Relaxed structures from a DFT study of HN(CH3)2 adsorbed on Si-terminated ZrSi2(021) (axes c < a < b)

They can include metastable forms and reference structures, such as a clean host or a free molecule. Learned potentials proposed many of the starting structures, and made any amorphous part.

A slab (C2H7NSi36Zr18), relaxed in rev-vdW-DF2 with the first 30 atoms held:
64
Lattice="9.9472 0 0 -3.7619 9.2084 0 0 0 25" pbc="T T F"
Si 2.498 0.55 6
Si 4.559 3.619 6
Si 6.621 6.689 6
Si 7.399 1.712 6.352
Si -0.487 4.781 6.352
Si 1.575 7.851 6.352
Zr 9.669 0.187 7.045
Zr 1.783 3.256 7.045
Zr 3.845 6.326 7.045
Zr 4.782 1.242 7.301
Zr 6.844 4.311 7.301
Zr -1.041 7.381 7.301
Si -0.833 2.787 7.994
Si 1.229 5.856 7.994
Si 3.291 8.926 7.994
Si 2.007 0.879 8.345
Si 4.068 3.949 8.345
Si 6.13 7.018 8.345
Si 5.917 2.707 9.291
Si -1.969 5.777 9.291
Si 0.093 8.846 9.291
Si 8.756 0.8 9.642
Si 0.871 3.869 9.642
Si 2.932 6.939 9.642
Zr 3.141 2.345 10.335
Zr 5.202 5.414 10.335
Zr -2.683 8.484 10.335
Zr 6.14 0.33 10.591
Zr 8.202 3.4 10.591
Zr 0.316 6.469 10.591
Si 0.5 1.875 11.272
Si 2.573 4.948 11.272
Si 4.634 8.026 11.278
Si 5.428 3.042 11.643
Si -2.479 6.126 11.663
Si -0.431 9.182 11.654
Si 7.243 1.825 12.593
Si -0.649 4.892 12.575
Si 1.408 7.962 12.57
Si 2.233 2.899 12.999
Si 4.339 6.073 13.014
Si -3.543 9.067 13.041
Zr 4.575 1.356 13.595
Zr 6.641 4.471 13.644
Zr -1.26 7.528 13.649
Zr 1.659 5.575 13.762
Zr -0.378 2.492 13.852
Zr 3.734 8.634 13.857
Si 3.963 3.981 14.361
Si 1.849 1.003 14.558
Si 5.942 7.129 14.569
Si 7.038 1.967 14.929
Si -0.833 5.036 14.913
Si 1.207 8.097 14.904
H 2.58 3.156 16.186
N 3.376 3.82 16.29
H 1.953 5.41 16.34
H 3.643 5.874 16.747
H 4.657 2.211 16.799
C 2.875 5.096 16.861
C 4.379 3.197 17.192
H 5.274 3.832 17.22
H 2.619 4.965 17.924
H 3.954 3.095 18.202

A slab (C2H7NSi36Zr18), relaxed in rev-vdW-DF2 with the first 30 atoms held:
64
Lattice="9.9472 0 0 -3.7619 9.2084 0 0 0 25" pbc="T T F"
Si 2.498 0.55 6
Si 4.559 3.619 6
Si 6.621 6.689 6
Si 7.399 1.712 6.352
Si -0.487 4.781 6.352
Si 1.575 7.851 6.352
Zr 9.669 0.187 7.045
Zr 1.783 3.256 7.045
Zr 3.845 6.326 7.045
Zr 4.782 1.242 7.301
Zr 6.844 4.311 7.301
Zr -1.041 7.381 7.301
Si -0.833 2.787 7.994
Si 1.229 5.856 7.994
Si 3.291 8.926 7.994
Si 2.007 0.879 8.345
Si 4.068 3.949 8.345
Si 6.13 7.018 8.345
Si 5.917 2.707 9.291
Si -1.969 5.777 9.291
Si 0.093 8.846 9.291
Si 8.756 0.8 9.642
Si 0.871 3.869 9.642
Si 2.932 6.939 9.642
Zr 3.141 2.345 10.335
Zr 5.202 5.414 10.335
Zr -2.683 8.484 10.335
Zr 6.14 0.33 10.591
Zr 8.202 3.4 10.591
Zr 0.316 6.469 10.591
Si 0.508 1.883 11.279
Si 2.578 4.955 11.272
Si 4.639 8.036 11.272
Si 5.421 3.033 11.643
Si -2.478 6.135 11.654
Si -0.423 9.186 11.662
Si 7.235 1.814 12.593
Si -0.653 4.894 12.57
Si 1.411 7.959 12.575
Si 2.203 2.896 13.014
Si 4.345 6.045 12.999
Si -3.548 9.06 13.04
Zr 4.558 1.37 13.644
Zr 6.659 4.46 13.595
Zr -1.26 7.528 13.649
Zr 1.651 5.564 13.762
Zr -0.396 2.486 13.857
Zr 3.734 8.617 13.852
Si 3.999 4.034 14.361
Si 1.832 1.012 14.569
Si 5.956 7.118 14.557
Si 7.025 1.95 14.929
Si -0.854 5.029 14.903
Si 1.208 8.075 14.913
H 4.217 5.635 16.184
N 3.92 4.642 16.29
H 1.899 5.322 16.344
H 2.139 3.587 16.752
H 5.905 4.1 16.791
C 2.551 4.599 16.864
H 4.662 2.894 17.222
C 4.891 3.968 17.189
H 2.574 4.886 17.927
H 4.823 4.402 18.198

A slab (C2H7NSi36Zr18), relaxed in rev-vdW-DF2 with the first 30 atoms held:
64
Lattice="9.9472 0 0 -3.7619 9.2084 0 0 0 25" pbc="T T F"
Si 2.498 0.55 6
Si 4.559 3.619 6
Si 6.621 6.689 6
Si 7.399 1.712 6.352
Si -0.487 4.781 6.352
Si 1.575 7.851 6.352
Zr 9.669 0.187 7.045
Zr 1.783 3.256 7.045
Zr 3.845 6.326 7.045
Zr 4.782 1.242 7.301
Zr 6.844 4.311 7.301
Zr -1.041 7.381 7.301
Si -0.833 2.787 7.994
Si 1.229 5.856 7.994
Si 3.291 8.926 7.994
Si 2.007 0.879 8.345
Si 4.068 3.949 8.345
Si 6.13 7.018 8.345
Si 5.917 2.707 9.291
Si -1.969 5.777 9.291
Si 0.093 8.846 9.291
Si 8.756 0.8 9.642
Si 0.871 3.869 9.642
Si 2.932 6.939 9.642
Zr 3.141 2.345 10.335
Zr 5.202 5.414 10.335
Zr -2.683 8.484 10.335
Zr 6.14 0.33 10.591
Zr 8.202 3.4 10.591
Zr 0.316 6.469 10.591
Si 0.508 1.886 11.311
Si 2.579 4.956 11.274
Si 4.635 8.016 11.274
Si -0.425 9.194 11.647
Si 5.414 3.055 11.655
Si -2.481 6.11 11.655
Si 7.263 1.831 12.603
Si -0.648 4.862 12.603
Si 1.398 7.97 12.585
Si 2.251 2.954 13.002
Si 4.332 5.999 13.016
Si -3.583 9.077 13.002
Zr 4.553 1.394 13.604
Zr 6.635 4.452 13.646
Zr -1.269 7.535 13.604
Zr 1.674 5.576 13.849
Zr 3.719 8.619 13.849
Zr -0.37 2.475 14.108
Si 1.898 0.952 14.414
Si 3.873 4.073 14.537
Si 5.941 7.152 14.536
Si 6.949 1.949 14.919
Si -0.876 5.107 14.92
Si 1.194 8.107 14.923
N -0.153 2.328 16.606
H 8.707 0.52 16.845
H -0.984 2.885 16.844
H 1.107 4.02 16.846
H 0.53 0.357 16.926
H 1.93 2.444 16.929
C -0.322 0.989 17.216
C 1.021 2.992 17.218
H -0.36 1.062 18.317
H 0.937 2.999 18.319

A slab (C2H7NSi36Zr18), relaxed in rev-vdW-DF2 with the first 30 atoms held:
64
Lattice="9.9472 0 0 -3.7619 9.2084 0 0 0 25" pbc="T T F"
Si 2.498 0.55 6
Si 4.559 3.619 6
Si 6.621 6.689 6
Si 7.399 1.712 6.352
Si -0.487 4.781 6.352
Si 1.575 7.851 6.352
Zr 9.669 0.187 7.045
Zr 1.783 3.256 7.045
Zr 3.845 6.326 7.045
Zr 4.782 1.242 7.301
Zr 6.844 4.311 7.301
Zr -1.041 7.381 7.301
Si -0.833 2.787 7.994
Si 1.229 5.856 7.994
Si 3.291 8.926 7.994
Si 2.007 0.879 8.345
Si 4.068 3.949 8.345
Si 6.13 7.018 8.345
Si 5.917 2.707 9.291
Si -1.969 5.777 9.291
Si 0.093 8.846 9.291
Si 8.756 0.8 9.642
Si 0.871 3.869 9.642
Si 2.932 6.939 9.642
Zr 3.141 2.345 10.335
Zr 5.202 5.414 10.335
Zr -2.683 8.484 10.335
Zr 6.14 0.33 10.591
Zr 8.202 3.4 10.591
Zr 0.316 6.469 10.591
Si 0.515 1.886 11.272
Si 2.577 4.967 11.272
Si 4.631 8.021 11.278
Si -0.401 9.172 11.643
Si 5.408 3.065 11.654
Si -2.485 6.116 11.662
Si 7.233 1.825 12.57
Si -0.65 4.889 12.575
Si 1.412 7.952 12.592
Si 2.284 2.976 13
Si 4.338 5.989 13.043
Si -3.62 9.033 13.014
Zr 4.598 1.391 13.596
Zr 6.626 4.458 13.649
Zr -1.265 7.508 13.641
Zr -0.41 2.495 13.764
Zr 1.673 5.547 13.853
Zr 3.729 8.625 13.856
Si 1.937 0.961 14.356
Si 3.893 4.045 14.56
Si 5.957 7.151 14.57
Si 7.031 1.958 14.904
Si -0.854 5.009 14.912
Si 1.203 8.089 14.928
H 2.225 2.52 16.202
N 1.854 1.551 16.289
H -0.106 2.394 16.306
H -0.015 0.632 16.689
H 3.776 0.85 16.834
C 0.471 1.608 16.826
C 2.745 0.793 17.203
H -1.331 8.949 17.214
H 0.486 1.88 17.894
H 2.682 1.218 18.217

A slab (C2H7NSi36Zr18), relaxed in rev-vdW-DF2 with the first 30 atoms held:
64
Lattice="9.9472 0 0 -3.7619 9.2084 0 0 0 25" pbc="T T F"
Si 2.498 0.55 6
Si 4.559 3.619 6
Si 6.621 6.689 6
Si 7.399 1.712 6.352
Si -0.487 4.781 6.352
Si 1.575 7.851 6.352
Zr 9.669 0.187 7.045
Zr 1.783 3.256 7.045
Zr 3.845 6.326 7.045
Zr 4.782 1.242 7.301
Zr 6.844 4.311 7.301
Zr -1.041 7.381 7.301
Si -0.833 2.787 7.994
Si 1.229 5.856 7.994
Si 3.291 8.926 7.994
Si 2.007 0.879 8.345
Si 4.068 3.949 8.345
Si 6.13 7.018 8.345
Si 5.917 2.707 9.291
Si -1.969 5.777 9.291
Si 0.093 8.846 9.291
Si 8.756 0.8 9.642
Si 0.871 3.869 9.642
Si 2.932 6.939 9.642
Zr 3.141 2.345 10.335
Zr 5.202 5.414 10.335
Zr -2.683 8.484 10.335
Zr 6.14 0.33 10.591
Zr 8.202 3.4 10.591
Zr 0.316 6.469 10.591
Si 0.508 1.883 11.278
Si 2.578 4.955 11.271
Si 4.639 8.036 11.272
Si 5.422 3.033 11.643
Si -2.478 6.135 11.655
Si -0.423 9.187 11.663
Si 7.235 1.814 12.594
Si -0.654 4.895 12.57
Si 1.411 7.96 12.575
Si 2.204 2.895 13.014
Si 4.346 6.045 12.998
Si -3.548 9.06 13.04
Zr 4.558 1.37 13.645
Zr 6.66 4.46 13.596
Zr -1.26 7.529 13.649
Zr 1.652 5.564 13.76
Zr -0.395 2.486 13.857
Zr 3.735 8.616 13.852
Si 3.998 4.035 14.361
Si 1.833 1.012 14.569
Si 5.956 7.119 14.557
Si 7.026 1.949 14.93
Si -0.853 5.03 14.904
Si 1.209 8.074 14.913
H 4.216 5.637 16.182
N 3.923 4.644 16.289
H 1.895 5.309 16.341
H 2.151 3.583 16.767
H 5.911 4.108 16.789
C 2.556 4.599 16.868
H 4.67 2.898 17.218
C 4.897 3.973 17.187
H 2.58 4.899 17.928
H 4.828 4.406 18.196
